Relaxed surfaces of AlP (Pbam)

Miller indices refer to the conventional cell with roughly a = 6.4 Å, b = 13.4 Å, c = 3.9 Å. A slab's termination, or an adsorbate's site, needn't be the most stable one. Unless it was free, the lattice is the bulk crystal's, which may come from another functional.

A (010) slab (8 Al and 8 P atoms), relaxed in r2SCAN+rVV10:
16
Lattice="3.875 0 0 0 6.3952 0 0 0 25.0182" pbc="T T F"
P 0 4.968 6.764
Al 0 0.719 7.438
Al 1.938 4.341 7.949
P 1.938 1.895 8.033
P 1.938 5.084 10.237
Al 1.938 1.061 10.302
P 0 1.88 11.348
Al 0 4.272 11.3
Al 0 2.123 13.719
P 0 4.515 13.67
Al 1.938 5.334 14.716
P 1.938 1.311 14.781
P 1.938 4.5 16.985
Al 1.938 2.055 17.069
Al 0 5.676 17.58
P 0 1.428 18.254

A (010) slab (8 Al and 8 P atoms), relaxed in r2SCAN+rVV10:
16
Lattice="3.875 0 0 0 6.3952 0 0 0 25.1408" pbc="T T F"
P 1.938 5.005 6.808
Al 1.938 0.706 7.605
Al 0 4.345 7.952
P 0 1.905 8.051
Al 0 2.238 10.433
P 0 4.605 10.356
Al 1.938 5.378 11.44
P 1.938 1.368 11.467
Al 1.938 2.18 13.7
P 1.938 4.565 13.674
Al 0 5.436 14.708
P 0 1.408 14.785
P 0 5.103 17.09
Al 0 1.148 17.189
Al 1.938 3.904 17.536
P 1.938 1.808 18.333

A (061) slab (48 Al and 48 P atoms), relaxed in r2SCAN+rVV10:
96
Lattice="6.3952 0 0 0 26.8386 0 0 0 23.7479" pbc="T T F"
P 4.476 3.78 6.859
P 1.348 6.256 6.862
P 5.056 10.521 6.876
P 1.85 12.931 6.882
P 5.117 17.199 6.859
P 1.849 19.675 6.862
P 4.537 23.94 6.876
P 1.348 26.35 6.882
Al 5.564 5.724 7.352
Al 4.029 19.143 7.352
Al 0.835 10.964 7.487
Al 4.028 12.486 7.471
Al 2.363 24.383 7.487
Al 5.565 25.906 7.471
Al 2.36 4.327 7.556
Al 0.838 17.746 7.556
Al 5.303 2.773 8.815
Al 4.289 16.192 8.815
Al 2.099 0.521 8.876
P 4.493 0.543 8.947
P 1.31 2.754 8.92
Al 4.303 9.529 8.867
Al 1.098 13.94 8.876
P 5.099 13.963 8.947
P 1.887 16.173 8.92
Al 5.29 22.948 8.867
Al 1.059 7.292 8.97
P 5.048 7.282 9.026
P 1.904 9.51 8.981
Al 2.138 20.711 8.97
P 4.544 20.702 9.026
P 1.294 22.929 8.981
P 1.879 12.837 10.836
P 1.319 26.256 10.836
P 5.053 3.916 10.915
P 1.88 6.14 10.886
Al 4.256 6.139 10.934
Al 1.081 10.616 10.936
P 5.095 10.586 10.867
Al 4.278 12.809 10.864
P 4.54 17.335 10.915
P 1.318 19.559 10.886
Al 5.337 19.559 10.934
Al 2.117 24.035 10.936
P 4.498 24.005 10.867
Al 5.315 26.228 10.864
Al 1.04 3.922 10.991
Al 2.158 17.342 10.991
Al 4.278 2.77 12.812
Al 1.058 7.246 12.814
P 1.855 9.469 12.833
Al 4.237 9.463 12.757
Al 5.315 16.189 12.812
Al 2.14 20.665 12.814
P 1.342 22.888 12.833
Al 5.356 22.882 12.757
P 5.077 0.548 12.911
Al 1.08 0.577 12.884
P 1.897 2.799 12.881
P 5.077 7.245 12.862
Al 2.117 13.996 12.884
P 4.516 13.968 12.911
P 1.3 16.218 12.881
P 4.516 20.665 12.862
P 1.851 6.103 14.721
P 1.347 19.522 14.721
P 5.102 3.875 14.767
Al 4.257 6.093 14.778
P 4.508 10.631 14.828
P 1.296 12.842 14.801
P 4.491 17.295 14.767
Al 5.336 19.513 14.778
P 5.085 24.051 14.828
P 1.902 26.261 14.801
Al 1.105 3.857 14.881
Al 2.106 10.613 14.933
Al 5.297 12.865 14.872
Al 2.092 17.276 14.881
Al 1.092 24.032 14.933
Al 4.296 26.284 14.872
Al 5.557 9.059 16.192
Al 4.035 22.478 16.192
Al 0.83 0.899 16.277
Al 4.032 2.421 16.261
Al 2.367 14.318 16.277
Al 5.56 15.84 16.261
Al 2.366 7.662 16.395
Al 0.832 21.081 16.395
P 5.047 0.455 16.866
P 1.858 2.864 16.872
P 4.546 7.129 16.886
P 1.279 9.605 16.889
P 4.545 13.874 16.866
P 1.339 16.284 16.872
P 5.047 20.549 16.886
P 1.919 23.024 16.889

A (021) slab (32 Al and 32 P atoms), relaxed in r2SCAN+rVV10:
64
Lattice="6.3952 0 0 0 15.4855 0 0 0 25.1891" pbc="T T F"
P 1.806 2.909 6.807
P 1.373 6.798 6.768
P 1.392 10.652 6.807
P 1.825 14.541 6.768
Al 3.969 2.783 7.41
Al 5.624 10.526 7.41
Al 5.638 6.784 7.461
Al 3.955 14.526 7.461
Al 1.209 0.975 7.996
Al 1.988 8.718 7.996
P 5.172 0.928 8.116
Al 2.009 4.929 8.05
P 4.421 8.671 8.116
Al 1.189 12.672 8.05
P 4.446 4.925 8.176
P 5.146 12.668 8.176
P 1.891 0.909 10.284
P 1.272 4.839 10.324
P 1.306 8.651 10.284
P 1.926 12.582 10.324
Al 4.279 0.889 10.355
Al 5.302 4.831 10.395
Al 5.314 8.631 10.355
Al 4.291 12.573 10.395
Al 2.081 6.761 11.447
Al 1.116 14.504 11.447
Al 2.092 2.949 11.477
P 4.485 2.94 11.52
P 4.458 6.755 11.497
Al 1.105 10.692 11.477
P 5.108 10.682 11.52
P 5.135 14.498 11.497
P 1.26 2.898 13.692
Al 5.279 2.891 13.742
P 1.287 6.713 13.669
Al 5.29 6.704 13.712
P 1.937 10.641 13.692
Al 4.314 10.634 13.742
Al 4.303 14.446 13.712
P 1.911 14.456 13.669
Al 2.116 1.021 14.834
Al 2.104 4.822 14.794
Al 1.081 8.764 14.834
Al 1.094 12.565 14.794
P 4.504 1.001 14.905
P 4.469 4.814 14.865
P 5.089 8.744 14.905
P 5.124 12.557 14.865
P 1.249 4.728 17.013
P 1.949 12.47 17.013
P 1.223 0.982 17.074
Al 5.207 4.724 17.139
P 1.974 8.724 17.074
Al 4.386 12.466 17.139
Al 5.186 0.935 17.193
Al 4.407 8.678 17.193
Al 2.44 2.869 17.728
Al 0.757 10.612 17.728
Al 0.771 6.87 17.779
Al 2.427 14.612 17.779
P 4.571 2.855 18.421
P 5.003 6.744 18.382
P 5.022 10.597 18.421
P 4.59 14.486 18.382

A (100) slab (16 Al and 16 P atoms), relaxed in r2SCAN+rVV10:
32
Lattice="3.875 0 0 0 13.4066 0 0 0 24.5954" pbc="T T F"
P 1.938 4.525 7.128
P 0 1.276 7.173
P 0 7.774 7.711
P 1.938 11.274 7.76
Al 0 12.592 7.895
Al 1.938 2.348 7.956
Al 1.938 8.973 7.952
Al 0 5.298 8.105
Al 0 7.809 10.14
Al 1.938 11.229 10.168
P 1.938 2.281 10.438
P 0 5.53 10.552
P 1.938 8.967 10.872
P 0 12.305 10.918
Al 0 1.265 11.242
Al 1.938 4.468 11.289
Al 1.938 8.938 13.306
Al 0 12.141 13.354
P 0 1.101 13.677
P 1.938 4.439 13.723
P 0 7.876 14.043
P 1.938 11.126 14.157
Al 1.938 2.177 14.427
Al 0 5.597 14.455
Al 0 8.108 16.491
Al 1.938 4.434 16.643
Al 1.938 11.059 16.639
Al 0 0.815 16.7
P 1.938 2.132 16.836
P 0 5.632 16.885
P 0 12.13 17.422
P 1.938 8.882 17.467

A (010) slab (16 Al and 16 P atoms), relaxed in r2SCAN+rVV10 with the first 16 atoms held:
32
Lattice="3.875 0 0 0 6.3952 0 0 0 38.4248" pbc="T T F"
Al 0 2.14 13.713
P 0 4.527 13.663
Al 1.938 5.326 14.731
P 1.938 1.303 14.768
Al 1.938 2.129 16.991
P 1.938 4.501 16.954
Al 0 5.338 18.009
P 0 1.329 18.058
Al 0 1.058 20.416
P 0 5.066 20.367
Al 1.938 4.266 21.434
P 1.938 1.895 21.471
Al 1.938 1.069 23.694
P 1.938 5.092 23.657
Al 0 4.255 24.712
P 0 1.869 24.761
P 0 4.967 6.756
Al 0 0.717 7.436
Al 1.938 4.34 7.942
P 1.938 1.894 8.033
P 1.938 5.08 10.231
Al 1.938 1.057 10.302
P 0 1.878 11.348
Al 0 4.273 11.299
Al 0 2.122 27.126
P 0 4.517 27.077
Al 1.938 5.339 28.123
P 1.938 1.315 28.194
P 1.938 4.501 30.392
Al 1.938 2.055 30.483
Al 0 5.678 30.989
P 0 1.428 31.669

A (010) slab (16 Al and 16 P atoms), relaxed in r2SCAN+rVV10 with the first 16 atoms held:
32
Lattice="3.875 0 0 0 6.3952 0 0 0 38.5474" pbc="T T F"
Al 1.938 2.129 13.7
P 1.938 4.501 13.663
Al 0 5.338 14.719
P 0 1.329 14.768
Al 0 1.058 17.126
P 0 5.066 17.076
Al 1.938 4.266 18.144
P 1.938 1.895 18.181
Al 1.938 1.069 20.404
P 1.938 5.092 20.367
Al 0 4.255 21.422
P 0 1.869 21.471
Al 0 2.14 23.829
P 0 4.527 23.779
Al 1.938 5.326 24.847
P 1.938 1.303 24.884
P 1.938 4.941 6.798
Al 1.938 0.642 7.595
Al 0 4.281 7.943
P 0 1.84 8.05
P 0 4.544 10.346
Al 0 2.176 10.432
Al 1.938 5.314 11.434
P 1.938 1.304 11.47
Al 1.938 2.116 27.114
P 1.938 4.502 27.078
Al 0 5.374 28.115
P 0 1.346 28.201
P 0 5.037 30.498
Al 0 1.083 30.605
Al 1.938 3.84 30.953
P 1.938 1.743 31.75
